Relaxed surfaces of Zr3N2GaBi (P21/m)

Miller indices refer to the conventional cell with roughly a = 5.7 Å, b = 3.3 Å, c = 12.4 Å, beta = 93.0°. A slab's termination, or an adsorbate's site, needn't be the most stable one. Unless it was free, the lattice is the bulk crystal's, which may come from another functional.

A (001) slab with CO added as an adsorbate (4 Bi, 1 C, 4 Ga, 8 N, 1 O and 12 Zr atoms), relaxed in r2SCAN with the first 16 atoms held:
30
Lattice="3.2744 5.6262 0 -3.2744 5.6262 0 0 0 25.1823" pbc="T T F"
Bi -2.456 6.926 6.147
Bi 0.819 6.926 6.147
Ga -0.819 4.255 6.566
Ga 2.456 4.255 6.566
Zr 0.819 3.257 8.708
Zr -0.819 6.1 8.741
Zr 2.456 6.1 8.741
Zr 0.819 8.884 8.708
N -2.456 5.142 10.034
N 0.819 5.142 10.034
N -0.819 2.356 10.051
N -0.819 7.982 10.051
Zr 0.819 1.406 11.341
Zr -0.819 4.221 11.341
Zr 2.456 4.221 11.341
Zr 0.819 7.032 11.341
N 0.801 3.287 12.643
N -0.819 6.099 12.64
N 0.836 8.914 12.643
N 2.456 6.078 12.659
Zr -0.819 7.992 13.91
Zr -0.819 2.318 13.972
Zr -2.431 5.163 13.982
Zr 0.794 5.163 13.983
Ga -2.288 7.063 16.191
Ga 0.648 7.064 16.192
Bi -0.819 3.974 16.543
Bi 2.456 4.292 16.483
C -0.821 6.899 17.77
O -0.822 6.918 18.94

A (001) slab with CO added as an adsorbate (4 Bi, 1 C, 4 Ga, 8 N, 1 O and 12 Zr atoms), relaxed in r2SCAN with the first 16 atoms held:
30
Lattice="3.2744 5.6262 0 -3.2744 5.6262 0 0 0 25.1823" pbc="T T F"
Bi -2.456 6.926 6.147
Bi 0.819 6.926 6.147
Ga -0.819 4.255 6.566
Ga 2.456 4.255 6.566
Zr 0.819 3.257 8.708
Zr -0.819 6.1 8.741
Zr 2.456 6.1 8.741
Zr 0.819 8.884 8.708
N -2.456 5.142 10.034
N 0.819 5.142 10.034
N -0.819 2.356 10.051
N -0.819 7.982 10.051
Zr 0.819 1.406 11.341
Zr -0.819 4.221 11.341
Zr 2.456 4.221 11.341
Zr 0.819 7.032 11.341
N 0.806 3.274 12.635
N -0.821 6.114 12.644
N 0.827 8.904 12.633
N 2.461 6.094 12.652
Zr -2.446 5.153 13.943
Zr -0.822 2.344 13.977
Zr 0.813 5.151 13.965
Zr -0.829 8 13.956
Ga 0.557 7.025 16.097
Ga -2.359 7.056 16.142
Bi -0.754 4.064 16.534
Bi 2.524 4.512 16.544
C 0.741 7.027 18.079
O 0.768 7.039 19.219

A (001) slab (4 Bi, 4 Ga, 8 N and 12 Zr atoms), relaxed in r2SCAN with the first 16 atoms held:
28
Lattice="3.2744 5.6262 0 -3.2744 5.6262 0 0 0 25.1823" pbc="T T F"
Bi -2.456 6.926 6.147
Bi 0.819 6.926 6.147
Ga -0.819 4.255 6.566
Ga 2.456 4.255 6.566
Zr 0.819 3.257 8.708
Zr -0.819 6.1 8.741
Zr 2.456 6.1 8.741
Zr 0.819 8.884 8.708
N -2.456 5.142 10.034
N 0.819 5.142 10.034
N -0.819 2.356 10.051
N -0.819 7.982 10.051
Zr 0.819 1.406 11.341
Zr -0.819 4.221 11.341
Zr 2.456 4.221 11.341
Zr 0.819 7.032 11.341
N 0.783 3.274 12.634
N 0.854 8.9 12.634
N -0.819 6.106 12.652
N 2.456 6.099 12.66
Zr -0.819 7.998 13.869
Zr -0.819 2.311 14.038
Zr -2.456 5.142 13.98
Zr 0.819 5.142 13.98
Ga -2.099 7.199 16.139
Ga 0.46 7.195 16.139
Bi -0.819 4.153 16.516
Bi 2.456 5.301 16.732
